Relaxed structures: Fm-3m LiI(100) on I4/mmm Ba2SnO4(001)

5 cells of LiI(100) on 5 of Ba2SnO4(001), with [03-1] along [2-10]; the film is strained by −1.8% and −1.8% in the plane and +1.5% along its normal. The learned potential PET-MAD placed the film on the substrate, for up to three pairs of terminations. DFT then relaxed up to 6 Å on each side of the interface, with the rest of the substrate held and the rest of the film rigid, and the same atoms of each slab alone.

The interface (30 Ba, 35 I, 35 Li, 60 O and 15 Sn atoms), relaxed in r2SCAN+rVV10:
175
Lattice="4.1438 8.2876 0 -8.2876 4.1438 0 0 0 51.84" pbc="T T F"
O -0.004 0.004 6.503
O -4.148 4.147 6.503
O -0.004 4.147 6.503
O -4.148 8.291 6.503
O -0.004 8.291 6.503
Ba -2.071 2.072 6.601
Ba -6.215 6.216 6.601
Ba -2.071 6.216 6.601
Ba 2.072 6.216 6.601
Ba -2.071 10.36 6.601
Sn -0.004 0.001 8.543
O -4.146 2.074 8.546
O -0.002 2.074 8.546
O -6.219 4.144 8.545
Sn -4.148 4.145 8.543
O -2.075 4.144 8.545
Sn -0.004 4.145 8.543
O 2.069 4.144 8.545
O -4.146 6.217 8.546
O -0.002 6.217 8.546
Sn -4.148 8.289 8.543
O -2.075 8.288 8.545
Sn -0.004 8.289 8.543
O 2.069 8.288 8.545
O -4.146 10.361 8.546
Ba -2.076 2.071 10.488
Ba -6.22 6.215 10.488
Ba -2.076 6.215 10.488
Ba 2.068 6.215 10.488
Ba -2.076 10.359 10.488
O -0.001 0.005 10.611
O -4.145 4.149 10.611
O -0.001 4.149 10.611
O -4.145 8.292 10.611
O -0.001 8.292 10.611
O -2.072 2.072 13.108
O -6.216 6.216 13.108
O -2.072 6.216 13.108
O 2.072 6.216 13.108
O -2.072 10.359 13.108
Ba 0 0 13.232
Ba -4.144 4.144 13.232
Ba 0 4.144 13.232
Ba -4.144 8.288 13.232
Ba 0 8.288 13.232
O -4.144 2.072 15.179
Sn -2.072 2.072 15.179
O 0 2.072 15.179
O -6.216 4.144 15.179
O -2.072 4.144 15.179
O 2.072 4.144 15.179
Sn -6.216 6.216 15.179
O -4.144 6.216 15.179
Sn -2.072 6.216 15.179
O 0 6.216 15.179
Sn 2.072 6.216 15.179
O -2.072 8.288 15.179
O 2.072 8.288 15.179
O -4.144 10.359 15.179
Sn -2.072 10.359 15.179
Ba 0 0 17.125
Ba -4.144 4.144 17.125
Ba 0 4.144 17.125
Ba -4.144 8.288 17.125
Ba 0 8.288 17.125
O -2.072 2.072 17.25
O -6.216 6.216 17.25
O -2.072 6.216 17.25
O 2.072 6.216 17.25
O -2.072 10.359 17.25
O -0.049 4.121 19.735
O -8.226 4.162 19.744
O -4.129 8.237 19.743
O -0.02 8.35 19.732
O -4.154 4.149 19.797
Ba -2.081 2.094 19.871
Ba -6.207 6.197 19.874
Ba -2.096 6.209 19.87
Ba 2.077 6.216 19.858
Ba -2.055 10.373 19.874
O -0.008 6.218 21.727
O 2.071 8.302 21.738
O 0.003 2.076 21.82
Sn -8.285 4.146 21.807
Sn -0.006 4.15 21.794
O -6.213 8.28 21.753
Sn -4.146 8.285 21.806
O -2.074 8.289 21.812
Sn 0.001 8.294 21.791
O -4.133 10.365 21.759
O -4.156 2.089 21.894
Sn -4.145 4.145 21.889
O -2.088 4.139 21.883
O -6.202 4.154 21.92
O -4.142 6.201 21.905
Ba 2.07 6.219 23.725
Ba -2.037 2 23.763
O 0.065 4.178 23.817
Ba -6.275 6.299 23.768
Ba -1.994 6.264 23.753
O 0.016 8.213 23.812
O 4.059 8.285 23.835
O -4.155 8.358 23.833
Ba -2.145 10.314 23.769
O -4.123 4.131 24.009
Li -4.149 4.163 25.776
I -6.79 4.298 27.136
I -0.17 9.28 27.136
I -0.969 3.491 27.157
I -3.512 6.791 27.168
I 2.335 5.971 27.318
Li 2.795 8.892 27.522
Li -0.565 6.442 27.565
Li -6.455 7.246 27.617
Li -3.062 9.617 27.578
Li -1.088 3.505 30.131
Li -0.139 9.377 30.099
Li -6.714 4.291 30.21
Li -3.5 6.712 30.241
I -0.583 6.406 30.337
I 2.759 8.875 30.321
I -3.065 9.681 30.342
I -3.898 3.9 30.356
Li 2.318 5.985 30.354
I -6.398 7.214 30.36
I -0.993 3.484 33.352
Li -3.894 3.898 33.352
I -6.795 4.313 33.352
I 2.322 5.97 33.352
Li -0.579 6.385 33.352
I -3.48 6.799 33.352
Li -6.38 7.213 33.352
Li 2.736 8.871 33.352
I -0.165 9.285 33.352
Li -3.065 9.7 33.352
Li -0.993 3.484 36.381
I -3.894 3.898 36.381
Li -6.795 4.313 36.381
Li 2.322 5.97 36.381
I -0.579 6.385 36.381
Li -3.48 6.799 36.381
I -6.38 7.213 36.381
I 2.736 8.871 36.381
Li -0.165 9.285 36.381
I -3.065 9.7 36.381
I -0.993 3.484 39.41
Li -3.894 3.898 39.41
I -6.795 4.313 39.41
I 2.322 5.97 39.41
Li -0.579 6.385 39.41
I -3.48 6.799 39.41
Li -6.38 7.213 39.41
Li 2.736 8.871 39.41
I -0.165 9.285 39.41
Li -3.065 9.7 39.41
I -3.885 3.899 42.359
I -0.57 6.385 42.359
I -6.371 7.214 42.359
I 2.745 8.872 42.359
I -3.056 9.7 42.359
Li -0.977 3.492 42.501
Li -6.778 4.321 42.501
Li 2.338 5.979 42.501
Li -3.463 6.807 42.501
Li -0.148 9.294 42.501
Li -3.895 3.901 45.164
Li -0.58 6.388 45.164
Li -6.381 7.217 45.164
Li 2.735 8.874 45.164
Li -3.066 9.703 45.164
I -0.993 3.483 45.457
I -6.795 4.312 45.457
I 2.322 5.969 45.457
I -3.48 6.798 45.457
I -0.165 9.284 45.457

The strained slab of Fm-3m LiI(100) alone (35 I and 35 Li atoms), relaxed in r2SCAN+rVV10:
70
Lattice="4.1438 8.2876 0 -8.2876 4.1438 0 0 0 32" pbc="T T F"
I -1.001 3.496 6.915
I -6.805 4.325 6.905
I 2.318 5.983 6.916
I -3.487 6.812 6.916
I -0.174 9.298 6.921
Li -3.914 3.912 7.226
Li -0.581 6.402 7.221
Li -6.394 7.228 7.218
Li 2.729 8.886 7.22
Li -3.071 9.689 7.21
Li -1 3.503 9.846
Li -6.803 4.33 9.822
Li 2.318 5.986 9.855
Li -3.486 6.821 9.857
Li -0.174 9.3 9.864
I -3.9 3.912 10.033
I -0.585 6.396 10.031
I -6.386 7.224 10.027
I 2.734 8.886 10.027
I -3.071 9.716 10.027
I -1.003 3.496 12.989
Li -3.904 3.911 12.989
I -6.805 4.325 12.989
I 2.312 5.983 12.989
Li -0.589 6.397 12.989
I -3.49 6.811 12.989
Li -6.39 7.226 12.989
Li 2.726 8.883 12.989
I -0.175 9.298 12.989
Li -3.075 9.712 12.989
Li -1.003 3.496 16.019
I -3.904 3.911 16.019
Li -6.805 4.325 16.019
Li 2.312 5.983 16.019
I -0.589 6.397 16.019
Li -3.49 6.811 16.019
I -6.39 7.226 16.019
I 2.726 8.883 16.019
Li -0.175 9.298 16.019
I -3.075 9.712 16.019
I -1.003 3.496 19.048
Li -3.904 3.911 19.048
I -6.805 4.325 19.048
I 2.312 5.983 19.048
Li -0.589 6.397 19.048
I -3.49 6.811 19.048
Li -6.39 7.226 19.048
Li 2.726 8.883 19.048
I -0.175 9.298 19.048
Li -3.075 9.712 19.048
I -3.895 3.912 21.997
I -0.579 6.398 21.997
I -6.381 7.227 21.997
I 2.736 8.884 21.997
I -3.066 9.713 21.997
Li -0.987 3.505 22.139
Li -6.788 4.334 22.139
Li 2.328 5.991 22.139
Li -3.473 6.82 22.139
Li -0.158 9.306 22.139
Li -3.905 3.914 24.802
Li -0.59 6.4 24.802
Li -6.391 7.229 24.802
Li 2.725 8.886 24.802
Li -3.076 9.715 24.802
I -1.003 3.495 25.095
I -6.805 4.324 25.095
I 2.312 5.981 25.095
I -3.49 6.81 25.095
I -0.175 9.297 25.095
